Relaxed structures: KTa0.5Nb0.5O3/Y0.5Bi0.5ScO3 on KTa0.5Nb0.5O3(001)

Each layer is strained to the substrate's lattice, and an alloy is one ordered cell. In a superlattice, the layers' middles were held while the interfaces relaxed.

Bulk Y0.5Bi0.5ScO3, strained in its (001) plane, started from a⁻a⁻c⁻ tilts (Y0.5Bi0.5ScO3), relaxed in r2SCAN:
{"group": "Pmma", "cell": {"a": 8.07, "b": 5.647, "c": 5.647}, "sites": [["Bi", "2e", 0.25, 0, 0.9604], ["O", "2e", 0.25, 0, 0.3855], ["O", "2f", 0.25, 0.5, 0.135], ["O", "8l", 0.0737, 0.2558, 0.7446], ["Sc", "2b", 0, 0.5, 0], ["Sc", "2c", 0, 0, 0.5], ["Y", "2f", 0.25, 0.5, 0.5273]]}
